Relaxed structures from a DFT study of these cases:
- MoCl5 adsorbed on a full inhibitor layer of butyltrihydroxysilane (bound by Si(nBu)(OH)3 + OH* → SiC4H11O3* + H2O; 3.6 per nm²) on amorphous Al2O3 with 7.2 OH per nm²
- the reaction [C4H10O3Si]H* + MoCl5 → [C4H10O3Si]MoCl4* + HCl at a full inhibitor layer of butyltrihydroxysilane (bound by Si(nBu)(OH)3 + OH* → SiC4H11O3* + H2O; 3.6 per nm²) on amorphous Al2O3 with 7.2 OH per nm²
- the reaction O-H* + MoCl5 → O-MoCl4* + HCl at a full inhibitor layer of butyltrihydroxysilane (bound by Si(nBu)(OH)3 + OH* → SiC4H11O3* + H2O; 3.6 per nm²) on amorphous Al2O3 with 7.2 OH per nm²
- the reaction MoCl5 → MoCl4* + Cl* at a full inhibitor layer of butyltrihydroxysilane (bound by Si(nBu)(OH)3 + OH* → SiC4H11O3* + H2O; 3.6 per nm²) on amorphous Al2O3 with 7.2 OH per nm²
- MoCl5 adsorbed on a full inhibitor layer of butyltrihydroxysilane (bound by Si(nBu)(OH)3 + OH* → SiC4H11O3* + H2O; 3.6 per nm²), less one molecule per cell, on amorphous Al2O3 with 7.2 OH per nm²
- the reaction O-H* + MoCl5 → O-MoCl4* + HCl at a full inhibitor layer of butyltrihydroxysilane (bound by Si(nBu)(OH)3 + OH* → SiC4H11O3* + H2O; 3.6 per nm²), less one molecule per cell, on amorphous Al2O3 with 7.2 OH per nm²
- the reaction [C4H10O3Si]H* + MoCl5 → [C4H10O3Si]MoCl4* + HCl at a full inhibitor layer of butyltrihydroxysilane (bound by Si(nBu)(OH)3 + OH* → SiC4H11O3* + H2O; 3.6 per nm²), less one molecule per cell, on amorphous Al2O3 with 7.2 OH per nm²

They can include metastable forms and reference structures, such as a clean host or a free molecule. Learned potentials proposed many of the starting structures, and made any amorphous part.

A slab (Al36C12H44O67Si3), relaxed in r2SCAN+rVV10 with the first 52 atoms held:
162
Lattice="10.3634 0 0 -0.0736 10.699 0 0 0 30" pbc="T T F"
H 0.559 4.656 6
H 9.607 0.713 6.199
H 5.632 10.403 6.731
O 0.467 5.129 6.829
O 9.748 10.666 6.761
H 9.216 6.821 7.071
O 5.081 10.394 7.52
H 5.85 3.325 7.611
H 1.074 0.032 7.696
O 8.667 6.339 7.703
O 9.895 2.857 7.856
O 7.309 9.059 7.923
O 7.394 1.112 8.008
O 5.21 2.731 8.013
O 2.407 3.369 8.13
Al 9.449 4.684 8.081
Al 1.776 5.05 8.104
O 2.843 6.349 8.106
Al 8.641 10.293 8.097
O 1.708 0.529 8.281
Al 1.059 2.227 8.485
Al 5.694 1.061 8.626
O 7.882 4.029 8.639
O 9.609 8.793 8.656
Al 8.473 2.212 8.85
Al 5.698 9.097 8.78
Al 8.071 7.672 8.858
O 3.776 9.044 9.201
Al 3.864 3.176 9.336
O 0.419 4.942 9.326
O 9.387 0.712 9.424
Al 3.141 7.388 9.432
O 4.031 1.361 9.509
O 6.329 7.542 9.528
Al 2.936 10.63 9.5
O 5.972 10.427 9.972
Al 6.879 4.149 10.114
O 0.801 2.328 10.245
O 5.134 4.168 10.174
Al 10.305 8.272 10.16
O 1.593 7.613 10.329
O 9.011 7.104 10.36
O 7.605 2.534 10.503
O 2.728 4.054 10.619
Al 0.226 0.58 10.739
O 4.096 6.629 10.674
Al 0.954 4.024 10.781
O 1.936 10.629 10.955
O 7.274 5.504 11.122
Al 5.875 6.843 11.183
O 9.971 9.604 11.252
Al 4.009 4.947 11.604
Al 5.902 10.106 11.64
Al 8.877 5.95 11.72
O 10.066 4.592 11.948
Al 8.048 1.801 12.097
Al 1.998 7.247 12.093
O 9.764 1.294 12.217
O 6.392 8.439 12.215
O 4.397 10.518 12.503
O 6.884 0.542 12.595
O 2.505 5.647 12.649
O 5.273 5.957 12.592
Al 2.551 10.404 12.635
O 0.286 7.459 12.681
O 4.517 3.581 12.765
Al 10.105 9.168 12.907
O 2.762 8.55 13.027
O 2.335 1.452 13.185
O 7.624 3.087 13.195
O 8.621 5.976 13.55
O 0.928 10.233 13.526
Al 0.461 1.224 13.783
Al 3.504 2.557 13.75
Al 6.015 3.327 13.766
Al 9.739 4.407 13.807
Al 7.097 8.496 13.892
Al 5.372 0.245 14.006
O 8.843 8.636 14.003
O 0.197 2.916 14.3
Al 5.203 6.145 14.275
Al 9.981 7.07 14.446
O 5.049 1.906 14.479
Al 2.302 5.44 14.471
O 0.577 5.555 14.547
O 9.323 0.861 14.835
H 1.644 3.341 14.802
O 2.6 3.702 14.779
O 3.607 6.655 14.774
O 6.576 9.965 14.807
O 6.028 4.698 14.884
O 6.53 7.147 14.873
Al 2.883 8.363 14.865
O 3.872 10.003 14.961
Al 7.61 5.594 15.23
O 1.037 8.095 15.162
O 8.695 4.188 15.332
Al 8.04 0.026 15.649
Al 9.18 2.518 15.61
H 2.203 0.377 15.664
O 1.549 1.08 15.757
H 4.029 10 15.919
O 9.016 6.808 16.015
H 0.889 8.395 16.068
O 7.568 1.681 16.231
O 3.091 8.366 16.681
H 8.579 8.774 16.718
O 2.355 5.751 16.775
H 6.941 1.999 16.883
H 5.34 7.187 16.893
O 8.479 9.704 16.949
H 3.944 1.251 16.976
O 10.191 2.504 17.072
O 7.43 5.443 17.244
H 1.522 5.503 17.219
Si 1.001 1.416 17.318
H 10.118 4.13 17.533
Si 8.951 6.146 17.516
O 4.867 6.564 17.463
Si 3.245 6.987 17.493
H 6.596 5.726 17.663
H 9.946 10.343 17.689
O 10.121 5.073 17.847
H 2.589 3.14 17.916
O 0.501 0.035 18.013
C 3.745 1.322 18.052
H 5.156 2.935 18.224
C 2.442 2.107 18.258
H 3.625 0.297 18.426
H 5.846 1.328 18.499
C 4.974 1.963 18.702
H 8.052 8.007 18.827
H 9.786 8.016 18.825
C 8.921 7.346 18.915
H 2.187 2.16 19.321
C 2.7 7.115 19.258
H 1.671 7.496 19.278
H 2.134 5.06 19.631
H 3.307 7.898 19.728
H 3.805 5.415 20.026
C 2.787 5.822 20.074
C 4.851 2.149 20.208
H 9.792 5.976 20.347
C 8.942 6.664 20.29
H 8.045 6.043 20.414
H 4.044 2.838 20.457
H 5.773 2.549 20.633
H 4.64 1.196 20.701
H 9.928 8.268 21.317
C 9.021 7.664 21.438
H 8.182 8.364 21.365
C 2.391 6.021 21.533
H 1.394 6.472 21.564
H 1.726 3.989 21.889
H 3.065 6.752 21.992
C 2.398 4.727 22.334
H 3.398 4.288 22.362
C 9.02 6.99 22.803
H 9.857 6.294 22.899
H 8.102 6.419 22.958
H 2.079 4.889 23.365
H 9.1 7.719 23.611

A slab (Al36C12H44O67Si3), relaxed in r2SCAN+rVV10 with the first 52 atoms held:
162
Lattice="10.3634 0 0 -0.0736 10.699 0 0 0 30" pbc="T T F"
H 0.559 4.656 6
H 9.607 0.713 6.199
H 5.632 10.403 6.731
O 0.467 5.129 6.829
O 9.748 10.666 6.761
H 9.216 6.821 7.071
O 5.081 10.394 7.52
H 5.85 3.325 7.611
H 1.074 0.032 7.696
O 8.667 6.339 7.703
O 9.895 2.857 7.856
O 7.309 9.059 7.923
O 7.394 1.112 8.008
O 5.21 2.731 8.013
O 2.407 3.369 8.13
Al 9.449 4.684 8.081
Al 1.776 5.05 8.104
O 2.843 6.349 8.106
Al 8.641 10.293 8.097
O 1.708 0.529 8.281
Al 1.059 2.227 8.485
Al 5.694 1.061 8.626
O 7.882 4.029 8.639
O 9.609 8.793 8.656
Al 8.473 2.212 8.85
Al 5.698 9.097 8.78
Al 8.071 7.672 8.858
O 3.776 9.044 9.201
Al 3.864 3.176 9.336
O 0.419 4.942 9.326
O 9.387 0.712 9.424
Al 3.141 7.388 9.432
O 4.031 1.361 9.509
O 6.329 7.542 9.528
Al 2.936 10.63 9.5
O 5.972 10.427 9.972
Al 6.879 4.149 10.114
O 0.801 2.328 10.245
O 5.134 4.168 10.174
Al 10.305 8.272 10.16
O 1.593 7.613 10.329
O 9.011 7.104 10.36
O 7.605 2.534 10.503
O 2.728 4.054 10.619
Al 0.226 0.58 10.739
O 4.096 6.629 10.674
Al 0.954 4.024 10.781
O 1.936 10.629 10.955
O 7.274 5.504 11.122
Al 5.875 6.843 11.183
O 9.971 9.604 11.252
Al 4.009 4.947 11.604
Al 8.869 5.951 11.719
Al 5.968 10.157 11.68
Al 8.092 1.802 12.047
O 10.063 4.591 11.964
O 9.818 1.408 12.134
Al 1.951 7.238 12.1
O 6.348 8.404 12.162
O 7.237 0.369 12.547
O 4.447 10.561 12.518
O 2.46 5.629 12.645
O 5.262 5.931 12.591
O 4.528 3.546 12.742
Al 2.562 10.347 12.733
O 0.2 7.503 12.751
Al 10.01 9.22 12.925
O 2.732 8.494 13.018
O 2.282 1.47 13.203
O 7.629 3.057 13.174
O 0.876 10.252 13.505
Al 0.458 1.272 13.606
O 8.628 5.997 13.563
Al 3.491 2.553 13.713
Al 6.008 3.236 13.755
Al 9.753 4.393 13.811
Al 6.949 8.437 13.832
O 8.65 8.943 14.055
Al 4.943 0.082 14.253
Al 5.167 6.086 14.279
O 0.239 2.905 14.364
O 4.979 1.848 14.483
Al 2.306 5.422 14.478
Al 10.03 7.024 14.482
O 0.58 5.519 14.552
O 9.396 0.865 14.651
O 6.309 9.855 14.739
H 1.632 3.338 14.773
O 2.607 3.679 14.774
O 3.589 6.622 14.779
O 6.524 7.069 14.815
O 3.395 10.101 14.849
O 6.005 4.622 14.871
Al 2.863 8.402 14.921
Al 7.906 10.648 14.99
Al 7.58 5.562 15.175
O 1.004 8.099 15.205
O 8.694 4.168 15.332
Al 9.08 2.438 15.492
O 7.396 1.586 15.697
O 9.027 6.853 15.99
H 6.557 1.838 16.085
H 2.729 0.179 16.211
H 0.915 8.266 16.151
H 1.934 1.472 16.611
O 2.214 5.643 16.701
O 3.122 8.212 16.72
O 8.468 10.199 16.762
H 8.879 9.33 16.86
O 2.298 0.654 16.966
O 9.703 2.046 17.108
H 1.369 5.398 17.113
O 7.31 5.568 17.153
H 4.572 5.146 17.45
H 6.461 5.974 17.441
O 4.661 6.103 17.529
Si 8.821 6.24 17.485
Si 3.139 6.822 17.489
H 9.764 4.173 17.582
H 1.055 0.026 17.908
Si 9.299 0.675 17.854
O 9.891 5.08 17.907
O 0.132 10.514 18.382
H 7.919 8.152 18.64
H 7.372 1.787 18.685
H 9.663 8.152 18.739
C 8.782 7.502 18.824
H 6.607 10.067 18.851
C 8.02 1.031 19.143
H 1.346 6.959 19.105
H 4.533 0.729 19.236
C 2.44 7.01 19.2
H 2.639 9.16 19.2
H 5.46 2.161 19.701
C 7.099 10.58 19.688
H 7.433 5.234 19.808
H 2.711 6.154 19.829
C 2.806 8.329 19.892
H 8.528 1.549 19.968
C 5.034 1.225 20.071
H 3.878 8.343 20.128
H 6.555 6.693 20.228
C 8.696 6.926 20.245
H 7.75 9.845 20.17
H 9.579 6.31 20.443
C 7.439 6.096 20.486
C 6.101 0.328 20.684
H 4.269 1.486 20.804
H 0.934 8.536 20.901
H 8.726 7.748 20.969
H 2.194 0.024 21.142
H 5.549 10.136 21.103
C 1.998 8.566 21.163
H 6.585 0.842 21.522
C 2.314 9.896 21.829
C 7.331 5.604 21.921
H 2.166 7.741 21.864
H 6.437 4.997 22.07
H 3.365 9.949 22.125
H 8.198 4.998 22.191
H 7.283 6.443 22.62
H 1.709 10.053 22.724

A slab (Al36C12Cl5H44MoO67Si3, net moment 1 μB), relaxed in r2SCAN+rVV10 with the first 52 atoms held:
168
Lattice="10.3634 0 0 -0.0736 10.699 0 0 0 30" pbc="T T F"
H 0.559 4.656 6
H 9.607 0.713 6.199
H 5.632 10.403 6.731
O 0.467 5.129 6.829
O 9.748 10.666 6.761
H 9.216 6.821 7.071
O 5.081 10.394 7.52
H 5.85 3.325 7.611
H 1.074 0.032 7.696
O 8.667 6.339 7.703
O 9.895 2.857 7.856
O 7.309 9.059 7.923
O 7.394 1.112 8.008
O 5.21 2.731 8.013
O 2.407 3.369 8.13
Al 9.449 4.684 8.081
Al 1.776 5.05 8.104
O 2.843 6.349 8.106
Al 8.641 10.293 8.097
O 1.708 0.529 8.281
Al 1.059 2.227 8.485
Al 5.694 1.061 8.626
O 7.882 4.029 8.639
O 9.609 8.793 8.656
Al 8.473 2.212 8.85
Al 5.698 9.097 8.78
Al 8.071 7.672 8.858
O 3.776 9.044 9.201
Al 3.864 3.176 9.336
O 0.419 4.942 9.326
O 9.387 0.712 9.424
Al 3.141 7.388 9.432
O 4.031 1.361 9.509
O 6.329 7.542 9.528
Al 2.936 10.63 9.5
O 5.972 10.427 9.972
Al 6.879 4.149 10.114
O 0.801 2.328 10.245
O 5.134 4.168 10.174
Al 10.305 8.272 10.16
O 1.593 7.613 10.329
O 9.011 7.104 10.36
O 7.605 2.534 10.503
O 2.728 4.054 10.619
Al 0.226 0.58 10.739
O 4.096 6.629 10.674
Al 0.954 4.024 10.781
O 1.936 10.629 10.955
O 7.274 5.504 11.122
Al 5.875 6.843 11.183
O 9.971 9.604 11.252
Al 4.009 4.947 11.604
Al 5.891 10.105 11.646
Al 8.882 5.954 11.723
O 10.065 4.575 11.949
Al 8.008 1.799 12.081
Al 1.995 7.23 12.101
O 9.734 1.328 12.169
O 6.389 8.441 12.215
O 4.387 10.519 12.515
O 6.892 0.518 12.609
O 5.268 5.954 12.591
O 2.506 5.631 12.665
O 0.268 7.431 12.659
Al 2.539 10.387 12.653
O 4.522 3.564 12.751
Al 10.116 9.131 12.906
O 2.734 8.553 13.032
O 2.291 1.448 13.237
O 7.618 3.068 13.197
O 8.628 5.976 13.541
O 0.895 10.254 13.51
Al 0.403 1.237 13.649
Al 3.504 2.548 13.724
Al 6.011 3.297 13.789
Al 9.76 4.425 13.799
Al 7.112 8.473 13.886
O 8.852 8.647 14.025
Al 5.333 0.206 14.053
O 0.226 2.894 14.322
Al 5.206 6.151 14.281
O 5.012 1.882 14.467
Al 2.312 5.457 14.525
O 0.585 5.557 14.532
Al 9.973 7.067 14.48
H 1.603 3.331 14.733
O 9.361 0.836 14.789
O 2.584 3.679 14.777
O 3.613 6.678 14.754
O 6.555 7.126 14.837
O 6.598 9.936 14.832
O 6.018 4.685 14.875
Al 2.872 8.371 14.893
O 3.884 9.976 14.969
O 1.005 8.125 15.139
Al 7.602 5.588 15.221
O 8.72 4.19 15.299
Al 9.141 2.515 15.542
Al 8.005 0.117 15.562
O 7.412 1.777 15.92
H 0.787 8.704 15.889
H 3.948 10.062 15.935
O 9.009 6.761 16.018
H 2.885 3.297 16.554
O 2.298 5.722 16.628
H 6.893 2.015 16.702
O 3.045 8.331 16.694
O 0.9 10.566 16.982
O 9.902 2.213 17.112
H 1.492 5.41 17.084
O 7.391 5.396 17.178
O 8.711 10.444 17.196
H 1.746 10.481 17.448
Si 8.897 6.098 17.511
O 4.747 6.449 17.515
Si 3.151 6.931 17.472
H 9.979 4.054 17.613
H 6.536 5.563 17.612
H 5.274 7.264 17.566
Si 10.161 0.745 17.711
Cl 3.007 2.805 17.752
O 10.058 5 17.842
H 8.046 10.196 17.877
Cl 6.1 9.358 18.213
O 3.32 10.592 18.633
H 8.345 8.159 18.703
Cl 6.308 1.785 18.944
C 8.8 7.205 18.968
H 1.412 7.429 19.057
C 2.423 7.019 19.165
H 9.818 7.421 19.303
H 1.837 4.948 19.42
C 10.284 0.79 19.545
Mo 4.746 0.136 19.573
H 0.762 1.471 19.744
H 2.982 7.784 19.718
H 6.97 6.404 19.82
H 0.89 9.61 19.76
H 9.397 1.303 19.933
C 2.372 5.723 19.978
H 3.386 5.336 20.13
C 8.013 6.564 20.123
H 9.547 9.534 20.161
C 0.08 10.154 20.257
H 8.426 5.573 20.354
Cl 3.914 1.66 21.098
H 7.613 8.406 21.14
H 0.683 6.314 21.159
Cl 4.818 9.263 21.232
C 1.687 5.906 21.328
C 8.022 7.419 21.384
H 1.03 3.853 21.551
H 9.058 7.582 21.704
C 0.42 10.293 21.74
H 1.409 0.187 21.841
H 2.229 6.661 21.909
C 1.586 4.608 22.116
H 0.654 9.299 22.135
H 6.178 6.648 22.215
H 9.535 1.246 22.255
H 2.576 4.195 22.32
C 7.218 6.798 22.516
H 8.734 10.349 22.454
C 9.737 0.218 22.562
H 7.626 5.825 22.799
H 1.079 4.753 23.071
H 7.219 7.433 23.402
H 9.992 0.24 23.622

A slab (Al36C12Cl4H43MoO67Si3, net moment 1 μB), relaxed in r2SCAN+rVV10 with the first 52 atoms held:
166
Lattice="10.3634 0 0 -0.0736 10.699 0 0 0 30" pbc="T T F"
H 0.559 4.656 6
H 9.607 0.713 6.199
H 5.632 10.403 6.731
O 0.467 5.129 6.829
O 9.748 10.666 6.761
H 9.216 6.821 7.071
O 5.081 10.394 7.52
H 5.85 3.325 7.611
H 1.074 0.032 7.696
O 8.667 6.339 7.703
O 9.895 2.857 7.856
O 7.309 9.059 7.923
O 7.394 1.112 8.008
O 5.21 2.731 8.013
O 2.407 3.369 8.13
Al 9.449 4.684 8.081
Al 1.776 5.05 8.104
O 2.843 6.349 8.106
Al 8.641 10.293 8.097
O 1.708 0.529 8.281
Al 1.059 2.227 8.485
Al 5.694 1.061 8.626
O 7.882 4.029 8.639
O 9.609 8.793 8.656
Al 8.473 2.212 8.85
Al 5.698 9.097 8.78
Al 8.071 7.672 8.858
O 3.776 9.044 9.201
Al 3.864 3.176 9.336
O 0.419 4.942 9.326
O 9.387 0.712 9.424
Al 3.141 7.388 9.432
O 4.031 1.361 9.509
O 6.329 7.542 9.528
Al 2.936 10.63 9.5
O 5.972 10.427 9.972
Al 6.879 4.149 10.114
O 0.801 2.328 10.245
O 5.134 4.168 10.174
Al 10.305 8.272 10.16
O 1.593 7.613 10.329
O 9.011 7.104 10.36
O 7.605 2.534 10.503
O 2.728 4.054 10.619
Al 0.226 0.58 10.739
O 4.096 6.629 10.674
Al 0.954 4.024 10.781
O 1.936 10.629 10.955
O 7.274 5.504 11.122
Al 5.875 6.843 11.183
O 9.971 9.604 11.252
Al 4.009 4.947 11.604
Al 5.908 10.103 11.641
Al 8.883 5.953 11.722
O 10.066 4.578 11.951
Al 8.015 1.801 12.077
Al 1.991 7.224 12.103
O 9.738 1.326 12.173
O 6.395 8.437 12.207
O 4.396 10.513 12.48
O 6.912 0.51 12.612
O 5.267 5.957 12.592
O 2.506 5.632 12.677
O 0.262 7.434 12.664
Al 2.55 10.385 12.661
O 4.519 3.571 12.752
Al 10.111 9.139 12.907
O 2.736 8.54 13.029
O 2.294 1.457 13.241
O 7.627 3.08 13.184
O 8.624 5.976 13.545
O 0.902 10.252 13.508
Al 0.414 1.238 13.649
Al 3.498 2.566 13.739
Al 6.015 3.293 13.775
Al 9.759 4.418 13.803
Al 7.098 8.47 13.88
Al 5.306 0.205 14.03
O 8.838 8.657 14.021
O 0.199 2.884 14.327
Al 5.192 6.138 14.281
O 5.018 1.88 14.44
Al 2.305 5.454 14.546
O 0.575 5.557 14.538
Al 9.97 7.069 14.475
O 9.39 0.801 14.813
O 2.621 3.698 14.807
O 3.608 6.671 14.785
O 6.539 7.124 14.829
O 6.553 9.926 14.834
H 1.683 3.338 14.863
O 6.021 4.676 14.87
Al 2.871 8.375 14.892
O 3.793 10.027 14.891
O 0.999 8.129 15.141
Al 7.598 5.591 15.201
O 8.719 4.196 15.321
Al 7.977 0.128 15.51
Al 9.153 2.509 15.526
O 7.401 1.801 15.823
H 3.729 10.31 15.819
H 0.776 8.679 15.909
O 8.997 6.789 16.018
H 6.9 2.099 16.597
O 2.207 5.778 16.674
O 3.06 8.373 16.688
O 4.005 1.074 17.103
O 9.858 2.199 17.127
H 1.389 5.472 17.104
O 7.319 5.55 17.141
O 0.72 10.479 17.222
O 8.512 10.487 17.225
Si 8.846 6.166 17.515
Si 3.051 6.993 17.516
H 5.274 7.001 17.515
H 9.888 4.116 17.628
H 6.773 4.92 17.632
O 4.568 6.374 17.693
Si 9.962 0.744 17.801
H 1.51 10.33 17.756
O 9.953 5.041 17.928
H 7.784 10.4 17.891
H 7.998 8.138 18.643
Mo 4.511 1.274 18.673
Cl 6.44 2.681 18.667
C 8.62 7.29 18.948
H 1.252 7.764 18.914
Cl 6.012 10.168 18.943
C 2.212 7.279 19.141
H 9.57 7.705 19.293
Cl 3.353 3.113 19.419
C 9.873 0.891 19.631
H 1.414 5.331 19.648
H 2.808 8.062 19.624
H 6.979 6.107 19.737
H 0.363 1.531 19.9
H 8.98 1.487 19.852
Cl 3.021 10.695 19.985
C 2.003 6.125 20.117
C 7.933 6.52 20.091
H 0.303 9.681 20.159
H 8.915 9.733 20.276
H 2.971 5.679 20.366
H 8.552 5.661 20.379
C 9.825 10.311 20.468
H 7.044 8.235 21.035
H 0.357 7.044 21.149
C 7.651 7.369 21.325
C 1.305 6.556 21.403
H 8.595 7.768 21.714
H 0.403 4.642 21.87
H 1.911 7.319 21.905
H 5.972 6.205 22.046
C 9.93 10.575 21.969
H 8.649 1.576 22.103
H 0.544 0.465 22.162
H 7.874 0.011 22.344
C 1.044 5.389 22.346
C 6.934 6.574 22.409
C 8.784 0.585 22.541
H 10.071 9.618 22.484
H 1.977 4.891 22.619
H 7.527 5.708 22.717
H 0.556 5.713 23.267
H 6.749 7.184 23.295
H 8.872 0.715 23.621

A slab (Al36C12Cl5H44MoO67Si3, net moment 1 μB), relaxed in r2SCAN+rVV10 with the first 52 atoms held:
168
Lattice="10.3634 0 0 -0.0736 10.699 0 0 0 30" pbc="T T F"
H 0.559 4.656 6
H 9.607 0.713 6.199
H 5.632 10.403 6.731
O 0.467 5.129 6.829
O 9.748 10.666 6.761
H 9.216 6.821 7.071
O 5.081 10.394 7.52
H 5.85 3.325 7.611
H 1.074 0.032 7.696
O 8.667 6.339 7.703
O 9.895 2.857 7.856
O 7.309 9.059 7.923
O 7.394 1.112 8.008
O 5.21 2.731 8.013
O 2.407 3.369 8.13
Al 9.449 4.684 8.081
Al 1.776 5.05 8.104
O 2.843 6.349 8.106
Al 8.641 10.293 8.097
O 1.708 0.529 8.281
Al 1.059 2.227 8.485
Al 5.694 1.061 8.626
O 7.882 4.029 8.639
O 9.609 8.793 8.656
Al 8.473 2.212 8.85
Al 5.698 9.097 8.78
Al 8.071 7.672 8.858
O 3.776 9.044 9.201
Al 3.864 3.176 9.336
O 0.419 4.942 9.326
O 9.387 0.712 9.424
Al 3.141 7.388 9.432
O 4.031 1.361 9.509
O 6.329 7.542 9.528
Al 2.936 10.63 9.5
O 5.972 10.427 9.972
Al 6.879 4.149 10.114
O 0.801 2.328 10.245
O 5.134 4.168 10.174
Al 10.305 8.272 10.16
O 1.593 7.613 10.329
O 9.011 7.104 10.36
O 7.605 2.534 10.503
O 2.728 4.054 10.619
Al 0.226 0.58 10.739
O 4.096 6.629 10.674
Al 0.954 4.024 10.781
O 1.936 10.629 10.955
O 7.274 5.504 11.122
Al 5.875 6.843 11.183
O 9.971 9.604 11.252
Al 4.009 4.947 11.604
Al 8.876 5.954 11.705
Al 5.958 10.127 11.67
O 10.059 4.585 11.962
Al 8.058 1.786 12.055
Al 1.96 7.255 12.09
O 9.8 1.389 12.165
O 6.371 8.393 12.18
O 7.232 0.336 12.466
O 2.456 5.631 12.574
O 5.231 5.979 12.629
O 4.455 10.519 12.565
O 0.249 7.452 12.711
Al 2.554 10.379 12.739
O 4.494 3.579 12.765
Al 10.033 9.145 12.902
O 2.74 8.488 13.078
O 2.251 1.469 13.215
O 7.552 3.034 13.165
O 8.594 5.967 13.529
O 0.85 10.215 13.535
Al 0.397 1.209 13.648
Al 3.432 2.601 13.758
Al 5.97 3.273 13.79
Al 9.741 4.43 13.796
Al 7.037 8.497 13.836
O 8.787 8.613 14.034
Al 5.032 0.158 14.263
O 0.292 2.922 14.296
Al 2.269 5.347 14.326
Al 5.099 6.122 14.325
O 4.96 1.89 14.487
O 0.563 5.579 14.549
Al 9.942 7.096 14.543
H 1.221 3.229 14.658
O 6.422 9.941 14.719
O 9.32 0.895 14.78
O 2.608 3.722 14.811
O 3.304 10.221 14.753
O 6.04 4.703 14.879
O 3.467 6.557 14.875
O 6.443 7.171 14.888
Al 2.771 8.32 14.949
Al 7.626 5.559 15.068
O 8.689 4.122 15.267
O 0.964 8.099 15.343
H 2.982 0.086 15.463
Al 7.912 0.086 15.488
Al 9.128 2.47 15.681
O 8.835 6.597 16.031
H 0.721 8.813 15.968
O 7.476 1.736 16.062
H 2.677 2.35 16.37
H 6.149 7.844 16.4
O 2.381 1.438 16.526
O 3.418 8.517 16.597
H 6.815 2.067 16.697
O 8.397 9.817 16.805
O 5.037 10.657 16.893
O 10.269 2.381 17.004
O 0.541 10.434 17.132
H 9.934 10.217 17.157
H 0.152 4.113 17.348
O 5.948 8.214 17.32
H 4.895 0.77 17.376
Si 1.01 1.29 17.483
O 0.221 5.072 17.533
Si 9.283 6.013 17.536
Si 4.494 9.219 17.506
H 7.794 9.459 17.457
Cl 5.391 3.258 17.753
O 7.939 5.055 17.941
H 5.958 7.438 18.018
H 9.604 8.326 18.063
C 9.543 7.43 18.687
H 1.3 7.086 18.95
H 2.389 3.47 19.135
C 1.404 1.533 19.272
Cl 8.092 2.138 19.288
Mo 7.029 4.175 19.307
H 8.646 7.551 19.306
C 4.225 9.341 19.312
Cl 5.709 6.292 19.414
H 2.295 0.941 19.516
H 3.331 9.958 19.456
H 5.77 0.216 19.638
H 0.695 3.551 19.584
C 0.433 7.34 19.569
H 0.997 9.408 19.596
C 1.614 2.978 19.738
H 3.963 8.359 19.717
H 0.588 1.083 19.852
H 6.29 9.297 19.977
C 5.412 9.949 20.076
H 0.318 6.518 20.277
C 0.716 8.638 20.322
H 9.081 9.477 20.54
Cl 8.539 4.958 20.869
Cl 5.597 3.57 21.001
H 1.589 8.48 20.964
H 2.881 5.034 21.076
C 2.009 3.054 21.208
C 9.913 9.141 21.164
H 2.943 2.499 21.354
C 5.116 10.153 21.557
H 4.336 0.135 21.654
C 2.173 4.484 21.701
H 1.218 5.012 21.673
H 1.246 2.54 21.806
H 9.535 8.357 21.827
H 10.211 9.989 21.784
H 6.721 0.954 21.877
H 4.803 9.198 21.992
C 6.389 0.007 22.311
H 7.156 10.009 22.271
H 2.542 4.514 22.728
H 6.153 0.187 23.361
